Relaxed structures: amorphous Sb36As9Se55

A learned potential made each cell by melting and quenching, and DFT then relaxed it at 0 K.

A cell of the glass, with its volume free (As9Sb35Se54), relaxed in r2SCAN+rVV10:
98
Lattice="14.3819 0 0 0 14.3819 0 0 0 14.3819" pbc="T T T"
Sb 12.607 7.013 0.021
Sb 11.349 10.595 0.035
Sb 1.229 12.436 0.19
Sb 14.184 1.709 0.315
Se 13.483 13.684 0.996
Se 7.156 6.355 1.197
Se 3.253 2.619 1.371
Se 12.029 2.766 1.362
Se 9.908 8.834 1.357
Sb 7.747 2.54 1.513
Se 13.324 10.081 1.704
Se 8.594 12.223 1.774
Se 6 0.61 1.938
Sb 5.298 8.183 1.865
Sb 10.815 0.521 1.97
Se 3.057 6.743 2.039
Se 4.715 11.634 1.988
As 2.645 12.736 2.488
Sb 2.056 4.389 2.771
Se 9.886 5.007 3.192
Sb 1.597 10.341 3.434
Se 0.642 1.367 3.58
Sb 7.477 13.743 3.642
As 9.055 1.568 3.685
Se 5.981 4.47 3.689
Sb 12.406 7.275 3.741
Sb 12.127 11.352 3.668
Sb 3.198 0.859 4.012
Sb 7.809 6.217 4.342
Se 7.12 10.139 4.251
Se 0.513 7.69 4.482
Se 13.457 4.184 4.654
Sb 5.07 11.643 4.846
Se 14.351 11.791 4.861
Se 11.228 9.242 4.953
Se 2.874 3.463 5.191
Se 3.267 9.808 5.329
Sb 10.331 3.736 5.405
Se 12.293 0.398 5.52
Se 6.012 1.353 6.041
Sb 14.262 2.043 6.018
As 12.247 5.763 6.014
Sb 5.336 3.895 6.132
Se 2.49 13.844 6.163
Se 8.302 4.914 6.577
Se 5.59 7.685 6.704
Sb 7.449 9.652 6.818
Se 10.178 12.064 6.784
Sb 14.021 7.61 7.058
Se 1.609 5.968 7.317
Sb 10.436 0.242 7.372
Se 5.97 11.597 7.542
Sb 4.361 0.22 7.759
Se 10.679 8.67 8.162
Se 13.772 10.999 8.164
Se 3.005 2.29 8.614
Se 13.091 3.531 8.693
As 6.434 6.708 8.732
Sb 11.308 11.175 8.96
Se 12.13 14.068 9.241
Se 6.373 3.148 9.615
Sb 0.73 5.069 9.577
Se 9.487 5.618 9.739
Se 2.438 11.734 9.744
Se 13.327 6.925 9.88
Se 7.05 8.689 9.945
As 4.472 5.747 10.014
Se 8.273 14.176 10.044
Se 9.978 2.515 10.294
Sb 9.605 8.132 10.414
Sb 0.36 10.338 10.496
Se 2.847 7.496 10.598
As 7.703 11.919 10.61
Sb 11.776 4.609 10.704
As 4.268 10.507 10.749
Sb 4.43 1.869 10.827
Sb 0.616 14.311 11.167
Sb 10.564 0.22 11.37
Se 5.503 12.533 11.37
Sb 7.782 3.891 11.668
Se 13.568 12.244 11.933
Se 5.905 5.935 11.956
Se 2.914 3.603 12.057
Se 13.3 1.65 12.205
Se 12.242 8.935 12.617
Se 8.907 11.776 12.743
Sb 2.401 6.806 13.143
Se 2.305 14.375 13.197
Se 6.16 2.186 13.257
Se 0.038 5.491 13.265
Sb 3.614 10.627 13.385
Se 5.351 8.755 13.699
Se 1.449 9.126 13.65
Se 10.467 5.562 13.752
Sb 8.738 7.557 13.845
Sb 4.618 4.185 13.958
As 9.272 1.021 14.224
As 7.733 13.418 14.251

A cell of the glass, with its volume free (As9Sb37Se56), relaxed in r2SCAN+rVV10:
102
Lattice="14.5365 0 0 0 14.5365 0 0 0 14.5365" pbc="T T T"
Sb 7.258 7.101 0.042
Sb 14.077 10.936 0.104
Sb 10.434 9.078 0.202
Sb 3.372 8.766 0.318
Se 2.079 1.077 0.408
Se 12.923 2.667 0.525
Sb 0.179 4.572 0.747
Se 10.468 5.238 1.013
Sb 6.749 11.705 1.113
Sb 10.717 12.741 1.204
Sb 12.14 7.222 1.589
Se 4.472 6.799 1.691
Sb 14.071 0.322 1.775
Se 5.107 3.017 1.751
Se 1.123 8.714 1.774
Se 8.592 8.478 1.985
Se 11.832 10.58 2.165
Se 0.649 12.348 2.219
As 3.633 1.094 2.264
Se 4.467 11.116 2.282
Se 6.98 14.02 2.399
Se 8.868 2.746 2.75
Sb 8.525 5.385 2.79
Sb 11.469 3.48 2.895
As 1.957 2.765 3.021
Se 11.621 14.501 2.99
Se 13.949 5.119 3.129
Sb 1.654 7.043 3.697
Se 0.319 1.326 4.05
Se 8.535 11.285 4.058
Sb 5.243 4.063 4.187
Sb 1.131 10.964 4.393
Se 10.432 5.731 4.606
As 7.09 13.144 4.596
Se 14.269 8.509 4.846
Sb 4.927 11.5 4.808
Se 3.118 13.433 4.921
Se 6.084 1.734 5.014
Sb 11.783 12.011 4.959
Se 2.836 3.699 5.093
Se 3.491 8.047 5.413
Sb 9.402 0.467 5.797
Se 11.128 9.466 5.779
Se 7.717 8.038 6.004
Se 14.133 12.243 6.042
Se 11.304 2.406 6.05
Sb 9.245 3.998 6.245
Sb 8.812 10.342 6.572
Se 13.301 5.919 6.779
Sb 1.484 8.775 6.999
Se 10.684 13.161 7.118
Se 5.782 4.687 7.461
Sb 3.228 14.147 7.476
Sb 5.808 2.018 7.579
Se 0.891 0.806 7.712
Sb 5.761 8.195 7.696
As 0.896 6.23 7.892
As 1.237 3.189 8.011
Se 8.262 1.246 8.071
Sb 11.512 7.986 8.265
Se 2.325 11.897 8.347
Se 6.126 10.737 8.38
Se 9.89 5.053 8.487
Sb 12.399 4.201 8.585
Se 13.479 9.717 8.587
As 3.862 5.346 8.834
Sb 12.85 0.42 9.435
As 3.114 3.106 9.511
Se 3.016 8.656 9.503
Se 9.981 9.78 9.538
Se 7.153 7.026 9.736
Sb 4.057 10.984 10.015
As 0.331 6.505 10.349
Se 12.487 6.2 10.381
Se 14.103 12.843 10.396
Se 10.497 14.455 10.614
Sb 0.201 9.202 10.81
Sb 4.807 6.778 11.066
Se 3.235 14.314 11.06
Se 6.355 1.755 11.158
Sb 8.008 9.212 11.23
Se 13.501 2.085 11.323
Sb 11.561 11.825 11.662
Se 2.538 3.397 11.924
Se 9.838 3.473 11.968
Sb 7.558 13.354 12.071
Sb 0.96 13.914 12.417
Se 12.616 9.409 12.457
Sb 11.301 1.388 12.672
Sb 4.185 1.494 12.748
Se 9.23 7.353 12.693
Se 5.842 5.076 12.815
Se 9.121 11.376 12.98
Se 2.408 7.05 13.066
Se 1.703 11.546 13.134
Sb 7.747 2.646 13.22
Se 6.023 9.074 13.552
Se 5.501 12.764 13.579
Se 8.674 0.259 13.932
As 12.63 13.127 13.854
Se 13.369 6.44 14.025
Sb 3.623 5.043 14.289

A cell of the glass, with its volume free (As9Sb35Se54), relaxed in r2SCAN+rVV10:
98
Lattice="14.3863 0 0 0 14.3863 0 0 0 14.3863" pbc="T T T"
Sb 4.924 2.474 0.066
Se 2.586 3.741 0.391
Se 10.095 9.857 0.627
Se 4.807 7.453 0.65
Se 1.099 7.113 0.923
Sb 12.145 8.298 0.907
As 0.52 0.436 0.953
Sb 2.29 9.537 1.094
Se 0.041 10.915 1.209
Sb 5.856 13.463 1.258
Sb 8.647 2.765 1.41
Se 13.608 3.861 1.706
Se 6.146 3.91 1.823
Se 11.039 1.029 1.97
As 8.848 6.136 2.202
Sb 3.094 6.212 2.385
Sb 7.547 8.546 2.383
As 0.887 12.812 2.42
Sb 1.612 2.412 2.457
Se 11.16 6.651 2.675
Se 3.792 0.71 2.802
Sb 10.051 11.267 2.858
Se 7.707 0.477 3.032
Se 5.538 11.622 3.106
Sb 11.803 3.143 3.375
Se 2.463 8.388 3.935
Sb 12.948 13.222 3.86
Se 5.749 7.486 3.979
Sb 5.749 1.901 4.072
Sb 0.012 7.533 4.087
Se 12.242 10.686 4.059
Se 8.681 5.167 4.399
Se 8.852 9.528 4.354
Se 0.789 5.07 4.475
Se 13.395 1.852 5.019
Sb 7.061 12.528 4.991
As 6.581 5.769 5.425
Se 2.936 11.235 5.499
Se 9.886 0.878 5.867
Se 1.493 0.069 6.032
Se 3.394 3.118 6.006
Se 5.647 0.064 6.097
As 14.215 12.754 6.174
Sb 11.469 7.778 6.374
Se 14.057 8.285 6.582
Sb 4.215 9.368 6.68
Sb 2.102 5.266 6.821
As 11.928 1.613 6.943
Se 6.463 10.69 6.869
Se 11.63 5.282 6.957
Se 7.377 7.129 7.268
Sb 3.125 12.965 7.415
Se 8.547 3.657 7.542
Se 12.746 13.864 7.74
Sb 8.353 1.105 8.024
As 0.372 3.657 8.138
Sb 4.637 2.568 8.262
Sb 11.661 10.828 8.703
Se 1.306 11.584 8.798
Se 9.126 11.958 8.773
Se 10.89 8.386 8.878
Sb 7.052 5.237 9.032
Sb 13.241 5.672 8.997
Se 3.799 4.776 9.324
Se 2.037 7.744 9.407
Sb 3.275 10.059 9.44
Se 2.815 1.245 9.57
Sb 7.413 10.103 9.612
Se 10.177 1.023 10.019
As 1.818 3.416 10.183
Se 11.8 4.132 10.535
Se 8.933 6.001 10.66
As 5.638 11.876 10.733
Se 6.757 14.006 10.812
Se 5.492 7.685 11.088
Se 12.171 11.033 11.18
Sb 9.245 13.276 11.207
Sb 13.287 13.551 11.234
Sb 0.293 8.222 11.271
Se 0.561 5.718 11.889
Se 8.735 9.696 11.892
Se 0.147 1.782 11.99
Sb 8.059 3.163 12.048
Se 1.034 12.511 12.295
Se 5.56 4.048 12.442
Sb 7.671 7.381 12.489
Se 2.378 9.241 12.695
Sb 3.619 6.858 12.8
Sb 12.543 4.979 12.865
Se 11.531 7.413 12.883
Sb 2.039 0.348 13.068
Sb 5.947 10.725 13.213
Se 11.786 13.61 13.392
Se 7.931 1.211 13.83
Se 9.481 4.464 13.76
Se 3.918 12.103 14.246
Sb 12.595 1.586 14.254
Se 7.787 12.186 14.264

A cell of the glass, with its volume free (As9Sb37Se56), relaxed in r2SCAN+rVV10:
102
Lattice="14.6144 0 0 0 14.6144 0 0 0 14.6144" pbc="T T T"
Se 7.707 5.798 0.419
Sb 13.725 2.896 0.458
Sb 4.514 3.039 0.644
As 3.618 0.467 0.671
Sb 11.755 10.161 0.659
Se 0.524 0.749 0.792
Se 11.321 6.251 0.808
Sb 9.825 4.114 0.922
Sb 0.112 12.376 1.172
Se 8.242 1.242 1.419
Sb 3.571 10.778 1.635
Se 6.14 10.358 1.673
Sb 6.816 13.588 1.739
Sb 9.216 7.322 1.95
Se 13.966 9.909 2.128
Sb 11.2 14.215 2.056
Se 11.93 2.275 2.216
Se 10.241 11.277 2.446
Sb 0.518 4.247 2.71
Sb 3.388 6.933 2.767
Se 13.476 13.505 3.203
Se 5.406 0.972 3.46
Sb 6.79 4.722 3.462
Se 5.863 7.176 3.555
Se 2.823 9.334 3.664
Se 12.967 4.959 3.909
Se 1.145 2.151 4.14
Se 9.102 5.745 4.065
Se 11.487 8.233 4.307
Sb 12.255 10.786 4.302
As 3.648 14.337 4.593
Se 9.462 2.297 4.684
Se 8.162 13.375 4.73
Se 2.728 5.523 4.843
Sb 13.882 7.306 4.798
Sb 10.503 14.515 4.87
Se 4.671 12.247 5.19
Sb 13.55 1.381 5.299
Sb 7.258 1.159 5.585
Se 6.239 4.053 5.942
Se 6.948 9.638 5.896
Se 14.489 10.217 5.949
As 0.38 13.987 6.448
Sb 3.432 1.684 6.509
Sb 4.631 6.271 6.499
Se 10.588 11.321 6.574
Sb 11.879 4.597 6.878
Sb 9.312 9.106 6.916
Se 2.703 8.4 6.975
Sb 6.435 11.875 7.184
Se 13.457 6.661 7.285
Se 13.535 2.745 7.513
Sb 2.585 10.973 7.621
Se 13.248 13.376 8.013
Se 5.166 0.56 8.129
As 1.349 0.936 8.085
Se 9.376 0.898 8.07
Sb 13.254 10.702 8.127
Se 8.148 6.104 8.427
Se 3.247 5.13 8.475
Sb 6.378 8.076 8.953
Se 4.783 11.004 9.04
Sb 9.236 13.069 9.024
Sb 1.583 7.124 9.096
Sb 5.733 2.814 9.297
Se 8.399 9.78 9.346
Se 11.444 4.589 9.482
Sb 11.004 7.134 9.61
Se 0.922 10.379 9.552
Se 2.335 13.927 9.552
Sb 8.197 1.613 10.326
Se 7.219 13.803 10.607
Se 0.766 4.613 10.783
As 8.043 5.428 10.767
Sb 0.157 13.242 10.846
Se 11.134 13.118 10.902
As 11.588 0.881 11.01
Se 13.15 7.945 10.982
Se 3.009 7.988 11.213
Se 13.989 1.096 11.296
Se 6.143 6.839 11.275
As 4.299 2.16 11.503
Se 9.785 6.692 11.838
Sb 3.201 4.669 11.857
Sb 13.518 5.761 12.318
Sb 8.303 11.244 12.304
Se 5.801 10.681 12.38
Sb 1.242 9.064 12.768
Se 1.865 12.959 12.949
Se 5.882 3.175 13.046
Se 10.393 3.422 13.071
As 1.968 0.698 13.428
Sb 8.478 0.624 13.496
As 11.113 1.132 13.451
Se 8.879 9.272 13.899
Se 0.3 7.02 14.095
Sb 6.3 8.809 14.119
Se 12.783 12.289 14.087
Se 5.365 13.91 14.172
Se 2.33 4.047 14.284
Se 8.765 12.797 14.401
Se 3.257 8.893 14.486

A cell of the glass, with its volume free (As9Sb35Se54), relaxed in r2SCAN+rVV10:
98
Lattice="14.3358 0 0 0 14.3358 0 0 0 14.3358" pbc="T T T"
Se 5.209 1.819 0.068
Se 7.822 12.417 0.112
Sb 11.45 3.132 0.273
Sb 5.38 6.805 0.419
Se 3.152 5.032 0.467
Se 7.355 8.873 0.464
Sb 3.039 10.549 0.597
Sb 3.072 14.059 0.849
Se 11.486 7.815 1.083
Sb 9.522 10.628 1.166
Sb 13.261 9.686 1.305
Sb 0.77 3.5 1.408
Se 1.202 12.191 1.439
Se 1.128 8.322 1.544
Se 7.018 5.163 1.554
Se 11.481 12.6 1.691
As 8.854 1.319 1.771
Se 13.065 1.727 1.812
Sb 4.387 3.515 2.336
Se 5.044 10.86 2.545
As 6.886 14.286 2.502
Se 10.675 4.634 2.646
Se 2.287 1.972 2.913
Sb 4.184 7.878 2.948
Se 0.066 5.239 3.242
Sb 10.748 0.024 3.419
Se 8.59 10.731 3.644
Sb 8.369 3.3 3.657
Se 12.754 9.395 3.861
Se 6.191 1.569 4.098
As 8.459 13.031 4.063
Se 3.522 5.504 4.183
Sb 12.525 3.86 4.333
Se 3.061 13.353 4.447
As 13.828 11.388 4.645
Se 6.148 7.908 4.685
As 4.96 11.909 4.736
Se 1.976 9.061 4.854
As 5.682 5.598 5.345
Sb 10.067 6.935 5.341
Se 11.841 12.425 5.669
Se 9.696 2.401 5.788
Se 0.298 0.647 5.901
Se 3.683 2.56 6.177
Se 12.208 5.767 6.157
Sb 3.936 9.901 6.346
Se 10.614 9.184 6.504
Sb 0.282 9.811 6.715
Sb 2.744 0.166 6.791
Sb 8.608 13.082 6.818
Se 8.182 6.236 7.032
Se 7.241 10.899 7.203
Sb 7.804 3.566 7.261
Se 1.001 4.95 7.314
Sb 13.431 13.301 7.537
Se 6.675 0.209 7.6
Se 4.915 5.794 7.641
Se 2.165 11.412 7.69
Sb 13.61 2.865 8.026
Sb 3.234 3.834 8.363
Se 2.376 7.87 8.74
Se 11.606 0.35 8.764
Sb 5.684 12.312 8.799
Sb 9.821 9.303 9.009
Se 12.031 10.705 9.257
Se 1.072 1.722 9.441
Se 9.226 3.413 9.383
Sb 0.203 6.495 9.397
Se 10.925 7.023 9.666
Se 5.244 9.492 9.901
Se 12.573 4.193 10.07
Sb 8.648 5.789 10.294
Sb 2.665 9.732 10.508
Se 4.805 1.072 10.558
As 7.484 12.23 10.725
Sb 11.584 12.842 10.751
Se 1.712 5.281 11.103
Se 14.045 12.644 11.439
Sb 14.329 3.252 11.716
Se 5.998 4.623 11.93
As 6.241 10.46 11.933
Se 8.481 1.19 11.994
Se 13.856 8.833 12.216
Sb 4.045 2.903 12.336
Se 10.029 9.815 12.313
Sb 6.231 14.052 12.277
Se 12.158 1.352 12.458
As 7.915 8.65 12.464
Se 3.333 8.249 12.61
Se 9.547 5.162 12.685
Sb 11.558 7.55 12.76
Se 3.707 12.405 13.142
Se 1.594 1.123 13.518
Sb 1.121 7.117 13.475
Sb 7.605 3.585 13.685
Se 13.148 4.913 13.703
Sb 13.757 14.007 13.725
Sb 9.689 14.159 13.833

A cell of the glass, with its volume free (As9Sb37Se56), relaxed in r2SCAN+rVV10:
102
Lattice="14.5393 0 0 0 14.5393 0 0 0 14.5393" pbc="T T T"
Sb 13.208 8.205 0.193
Sb 11.102 2.974 0.335
Sb 5.613 11.867 0.551
Se 5.244 5.924 0.725
Sb 13.418 12.426 0.736
Sb 8.355 0.198 0.757
Sb 2.086 9.991 0.857
As 2.871 5.894 1.08
Sb 9.46 10.345 1.08
Se 3.739 0.539 1.459
Sb 1.312 1.439 1.566
Se 9.201 2.8 2.114
Se 14.302 6.172 2.104
Se 14.292 10.296 2.095
Se 10.439 12.525 2.242
Se 12.929 2.695 2.356
Se 7.29 10.081 2.554
Se 0.052 13.895 2.611
Se 11.094 8.924 2.66
Se 2.907 8.429 2.789
Se 8.213 6.214 2.969
Sb 5.737 7.154 2.965
Se 5.812 3.272 3.11
Se 3.194 12.148 3.282
As 2.8 4.991 3.494
Sb 10.847 1.163 3.674
Sb 12.422 5.011 3.673
Sb 4.254 1.346 3.893
Sb 7.791 12.551 4.036
Sb 11.742 11.06 4.106
As 1.967 2.806 4.385
Sb 1.095 6.876 4.39
As 4.995 5.07 4.573
Sb 8.916 7.985 4.747
Sb 4.56 10.383 4.732
Sb 1.198 11.959 4.915
Se 8.64 0.386 5.299
Se 11.114 2.995 5.515
Sb 8.674 4.067 5.453
Se 14.108 4.851 5.583
Se 9.516 11.195 5.634
Se 12.408 13.951 5.62
Se 12.561 8.58 5.799
Se 5.981 12.314 5.922
Se 1.735 14.263 6.092
Se 10.114 6.111 6.178
Se 3.417 6.986 6.378
Se 6.926 8.428 6.388
Se 3.151 3.046 6.508
Se 2.618 10.353 6.484
Sb 10.262 13.58 6.949
As 14.274 8.092 7.423
Sb 2.229 5.197 7.706
Sb 6.291 6.246 7.717
Se 8.045 3.242 7.942
Sb 14.412 13.986 7.922
Se 14.114 2.033 8.123
Sb 10.946 8.639 8.081
As 14.389 10.467 8.297
Sb 3.847 13.004 8.252
Se 5.091 0.743 8.528
Sb 10.319 1.736 8.738
Se 12.067 10.95 8.713
As 8.561 5.391 9.121
Se 12.793 7.143 9.05
Se 4.209 4.541 9.39
Se 8.915 11.44 9.49
Sb 2.974 1.772 9.665
As 5.949 8.218 9.709
Se 11.909 14.183 9.906
Se 1.883 13.681 9.958
Se 3.464 8.329 10.089
Se 5.337 11.685 10.093
Se 8.441 0.693 10.232
Se 11.335 3.553 10.301
Se 0.481 9.805 10.533
Se 9.504 7.782 10.647
Sb 13.474 2.117 10.655
Se 0.653 4.138 11.067
Sb 7.148 4.523 11.236
Sb 9.826 13.245 11.188
Sb 7.986 9.848 11.315
Sb 3.544 6.129 11.479
Sb 13.486 11.581 11.655
As 6.095 6.902 11.822
Sb 3.609 10.998 11.878
Sb 5.835 0.125 12.039
Se 4.026 1.971 12.006
Se 12.336 6.238 13.053
Se 8.854 4.743 13.22
Sb 9.949 7.114 13.177
Se 11.931 10.235 13.234
Se 3.99 13.234 13.405
Se 0.75 12.315 13.452
Sb 0.303 3.909 13.634
Se 0.271 1.247 13.709
Se 1.073 8.26 13.656
Se 5.149 9.721 13.678
Se 7.849 12.473 13.803
Se 6.709 1.671 13.972
Se 10.697 0.519 14.074
Se 2.78 3.809 14.396
